Relaxed surfaces of Ba2TiPdO6 (Fm-3m)

Miller indices refer to the conventional cell with roughly a = 8.0 Å. A slab's termination, or an adsorbate's site, needn't be the most stable one. Unless it was free, the lattice is the bulk crystal's, which may come from another functional.

A (210) slab (24 Ba, 72 O, 12 Pd and 12 Ti atoms), relaxed in r2SCAN+rVV10:
120
Lattice="9.7703 0 0 -3.2568 14.5647 0 0 0 26.526" pbc="T T F"
O -1.85 8.307 7.777
O -1.337 13.684 7.771
O 5.19 6.448 7.887
Ba 0.202 6.612 7.917
Ba 3.501 13.788 7.922
O 4.818 3.342 7.965
O 4.302 0.297 8.357
Pd 0.182 13 8.482
O -0.765 11.211 8.609
O 8.959 0.215 8.796
O 0.945 4.054 8.787
Pd 6.615 5.87 8.827
O 2.429 7.508 8.819
O 4.209 11.344 8.798
Ti 4.928 1.942 8.949
Ti -1.307 9.51 8.94
Ba 1.496 1.321 9.375
Ba 4.787 8.678 9.413
Ba 3.382 5.034 9.516
O 8.278 5.185 9.535
O 1.739 12.369 9.493
O 6.59 1.466 9.57
Ba 6.649 12.417 9.635
O 0.056 8.625 9.73
Ti 0.136 4.241 10.335
O 7.233 9.719 10.322
Ti 3.357 11.527 10.344
O 3.98 2.448 10.447
Pd 8.174 0.725 10.523
O 9.039 2.565 10.534
O 2.538 9.82 10.548
O 4.032 13.482 10.529
O 5.801 6.134 10.575
O 0.815 6.171 10.574
Pd 1.705 7.962 10.561
O -0.845 13.552 10.727
O 1.61 3.661 11.425
O 3.349 7.234 11.374
O 4.887 10.94 11.403
O -3.252 14.552 11.441
Ba 6.599 3.623 11.5
Ba -1.608 7.225 11.542
Ba 0.079 11 11.465
Ba 1.636 14.481 11.491
O 4.114 4.725 12.249
O 7.332 1.142 12.338
Pd 3.24 2.906 12.31
O 5.682 8.322 12.286
Pd 6.514 10.173 12.271
O -2.416 11.99 12.27
Ti -1.629 13.897 12.31
O 2.39 1.105 12.392
O -0.897 4.758 12.428
Ti 4.825 6.561 12.387
O 0.842 8.411 12.443
O 2.372 11.999 12.374
O 4.897 2.167 13.156
Ba 1.573 5.772 13.227
O -1.595 9.457 13.168
Ba 3.282 9.533 13.245
Ba 4.867 13.088 13.211
Ba -0.012 2.217 13.261
O 6.45 5.849 13.303
O -0.042 13.138 13.316
O 4.012 6.895 14.029
O 5.752 10.547 14.044
O 2.483 3.306 14.098
Ti 0.03 8.744 14.084
O -2.477 14.164 14.134
O 2.465 14.2 14.08
Ti 6.484 1.408 14.162
O 7.271 3.316 14.202
Pd 8.111 5.132 14.201
O -0.827 6.984 14.186
O 0.74 10.58 14.223
Pd 1.615 12.399 14.162
Ba 6.462 8.081 14.93
Ba 3.219 0.825 14.98
O 8.107 0.753 15.031
Ba 4.776 4.306 15.007
O 3.244 11.644 15.047
Ba -1.744 11.683 14.971
O -0.032 4.365 15.069
O 1.505 8.071 15.097
O 5.7 1.753 15.745
Pd 9.708 0.015 15.949
O 0.823 1.824 15.943
O 2.317 5.485 15.923
Pd 3.15 7.344 15.911
O 4.04 9.135 15.898
O -0.947 9.171 15.897
O 5.586 12.741 15.938
O 0.875 12.858 16.024
Ti 1.498 3.778 16.128
O 7.392 5.586 16.15
Ti 4.719 11.064 16.136
O 4.799 6.681 16.742
Ba 7.976 2.888 16.837
O 6.347 10.12 16.937
O -1.736 13.839 16.902
O 3.116 2.936 16.979
Ba 1.473 10.272 16.956
Ba 0.068 6.627 17.059
Ba 3.359 13.984 17.097
Ti 6.162 5.795 17.532
Ti -0.073 13.363 17.523
Pd -1.76 9.435 17.645
O 8.923 0.526 17.676
O 0.646 3.961 17.674
O 2.426 7.797 17.652
O 3.91 11.251 17.685
O 5.62 4.094 17.863
Pd 4.672 2.306 17.989
O 3.81 0.443 18.115
Ba 1.354 1.517 18.55
O 0.037 11.964 18.507
Ba 4.653 8.694 18.554
O -0.335 8.857 18.585
O 6.192 1.621 18.701
O 6.704 6.998 18.694

A (210) slab (12 Ba, 36 O, 6 Pd and 6 Ti atoms), relaxed in r2SCAN+rVV10 with the first 20 atoms held:
60
Lattice="7.9774 0 0 -3.9887 8.919 0 0 0 25.6457" pbc="T T F"
O 0 0.88 11.514
O 3.989 0.904 11.468
O -1.968 5.351 11.491
Ti 0 5.351 11.491
O 1.968 5.351 11.491
Pd 3.989 5.351 11.491
Ba 1.994 2.676 12.383
Ba 5.983 2.676 12.383
O 0 7.112 12.371
O 3.989 7.158 12.394
Ti 0 0 13.275
O 1.968 0 13.275
Pd 3.989 0 13.275
O 6.009 0 13.275
O 3.989 4.448 13.298
O 0 4.471 13.251
O 0 1.761 14.155
O 3.989 1.807 14.178
Ba -1.994 6.243 14.167
Ba 1.994 6.243 14.167
O 2.744 6.695 7.301
O -2.138 6.765 7.365
O 0.049 2.804 7.992
O 3.966 2.889 8.05
Ti 4.123 7.284 8.1
Pd -0.57 7.525 8.16
O 4.293 0.174 8.61
Ba 6.032 4.311 8.625
Ba 1.985 4.483 8.572
O 0.072 0.043 8.817
Ti 3.942 1.954 9.5
O 0.003 6.298 9.522
Pd 0.022 1.85 9.631
O 4.072 6.233 9.641
O 2.044 1.794 9.734
O 6 1.855 9.753
O 0.017 3.687 10.532
O 4.001 3.573 10.637
Ba 1.979 8.137 10.575
Ba -2.021 8.137 10.755
Pd 0 3.55 15.102
Ti 3.988 3.5 15.097
O 2.004 3.556 15.114
O 5.973 3.558 15.115
O -0.003 7.998 15.076
O 3.992 7.967 15.067
O 3.989 5.269 15.986
O 0 5.294 16.108
Ba 1.947 0.899 16.167
Ba 6.03 0.898 16.161
O 3.988 2.784 16.814
Ti 0 7.321 16.761
O -0.001 2.744 16.905
O -1.952 6.961 16.939
O 1.952 6.962 16.937
Pd 3.989 7.17 16.863
Ba 2.017 4.4 17.55
Ba 5.96 4.398 17.551
O 0 8.761 17.688
O 3.988 8.759 17.818

A (211) slab (14 Ba, 42 O, 7 Pd and 7 Ti atoms), relaxed in r2SCAN+rVV10:
70
Lattice="5.6409 0 0 0 13.8173 0 0 0 27.2199" pbc="T T F"
O 2.737 10.726 7.34
O 2.738 3.852 7.541
Ba 2.74 1.471 8.443
Pd 2.738 11.996 8.552
Ba 2.738 8.258 8.679
O 5.562 1.385 8.78
O 5.558 8.3 8.844
Ti 2.738 4.838 8.956
O 1.309 5.888 9.404
O 4.165 5.889 9.404
O 1.277 12.771 9.409
O 4.199 12.777 9.402
Ti 5.558 0.295 10.165
O 2.737 3.496 10.233
Pd 5.558 7.021 10.312
Ba 5.558 3.606 10.377
O 2.737 10.274 10.415
Ba 5.558 10.459 10.376
O 1.344 1.185 11.061
O 4.133 1.186 11.057
O 1.351 8.075 11.212
O 4.126 8.076 11.212
Pd 2.738 2.33 11.929
Ti 2.738 9.285 11.924
O 5.557 12.695 11.94
O 5.558 5.725 12.036
Ba 2.738 12.696 11.97
Ba 2.737 5.858 12.078
O 1.316 3.483 12.748
O 4.16 3.484 12.748
O 1.347 10.352 12.795
O 4.127 10.353 12.795
O 2.739 1.175 13.52
Ba 5.559 1.114 13.582
Ti 5.557 4.606 13.61
Ba 5.559 8.098 13.638
Pd 5.558 11.514 13.61
O 2.739 8.036 13.7
O 1.347 12.677 14.425
O 4.127 12.676 14.425
O 1.316 5.729 14.471
O 4.16 5.728 14.471
Ba 2.737 3.353 15.142
O 5.558 3.486 15.184
Pd 2.738 6.882 15.291
Ba 2.738 10.333 15.25
O 5.557 10.334 15.28
Ti 2.738 13.744 15.296
O 1.351 1.136 16.008
O 4.126 1.135 16.008
O 1.344 8.027 16.158
O 4.133 8.025 16.163
Ba 5.558 5.605 16.843
Ba 5.558 12.57 16.844
O 2.737 12.754 16.805
Pd 5.558 2.19 16.907
O 2.737 5.716 16.987
Ti 5.558 8.917 17.055
O 1.309 3.324 17.816
O 4.165 3.323 17.816
O 1.277 10.258 17.811
O 4.199 10.252 17.818
Ti 2.738 4.374 18.264
O 5.558 0.912 18.376
O 5.562 7.826 18.44
Ba 2.738 0.954 18.541
Pd 2.738 11.033 18.668
Ba 2.74 7.741 18.776
O 2.738 5.359 19.679
O 2.737 12.302 19.88

A (100) slab (6 Ba, 18 O, 3 Pd and 3 Ti atoms), relaxed in r2SCAN+rVV10 with the first 10 atoms held:
30
Lattice="5.6409 0 0 0 5.6409 0 0 0 25.7977" pbc="T T F"
O 0 0 11.941
Ba 2.82 0 11.915
Ba 0 2.82 11.915
O 2.82 2.82 11.889
Ti 0 0 13.909
O 1.392 1.392 13.909
O 4.249 1.392 13.909
Pd 2.82 2.82 13.909
O 1.392 4.249 13.909
O 4.249 4.249 13.909
O 0 0 7.854
Ba 2.82 0 7.998
Ba 0 2.82 7.998
O 2.82 2.82 7.954
O 1.425 1.425 9.849
O 4.216 1.425 9.849
Ti 2.82 2.82 9.834
O 1.425 4.216 9.849
O 4.216 4.216 9.849
Pd 0 0 9.867
O 0 0 15.897
O 2.82 2.82 15.928
Ba 2.82 0 16.001
Ba 0 2.82 16.001
Ti 2.82 2.82 17.789
Pd 0 0 17.887
O 1.443 1.443 17.916
O 4.198 1.443 17.916
O 1.443 4.198 17.916
O 4.198 4.198 17.916

A (110) slab (8 Ba, 24 O, 4 Pd and 4 Ti atoms), relaxed in r2SCAN+rVV10:
40
Lattice="5.6409 0 0 0 7.9774 0 0 0 27.1184" pbc="T T F"
O 4.321 0 8.051
O 1.3 3.989 8.177
Ba 5.607 1.962 9.23
Ba 5.607 6.015 9.23
Pd 2.946 0 9.325
O 2.873 2.045 9.282
O 2.873 5.933 9.282
Ti 2.553 3.989 9.371
O 1.251 0 10.642
O 4.349 3.989 10.619
O 4.087 0 10.881
O 1.503 3.989 10.863
Ti 0.107 0 12.137
O 5.634 1.967 12.115
Pd 5.62 3.989 12.143
O 5.634 6.01 12.115
Ba 2.856 2.005 12.155
Ba 2.856 5.972 12.155
O 1.441 0 13.444
O 4.172 3.989 13.521
O 4.289 0 13.598
O 1.379 3.989 13.674
Pd 2.841 0 14.975
O 2.827 2.021 15.003
Ba 5.605 1.983 14.963
Ti 2.714 3.989 14.981
O 2.827 5.956 15.003
Ba 5.605 5.994 14.963
O 4.374 3.989 16.237
O 1.317 0 16.255
O 4.113 0 16.499
O 1.569 3.989 16.477
Ti 0.268 0 17.747
O 5.588 1.944 17.837
Pd 5.515 3.989 17.793
O 5.588 6.034 17.837
Ba 2.854 2.026 17.889
Ba 2.854 5.951 17.889
O 1.521 0 18.941
O 4.141 3.989 19.068
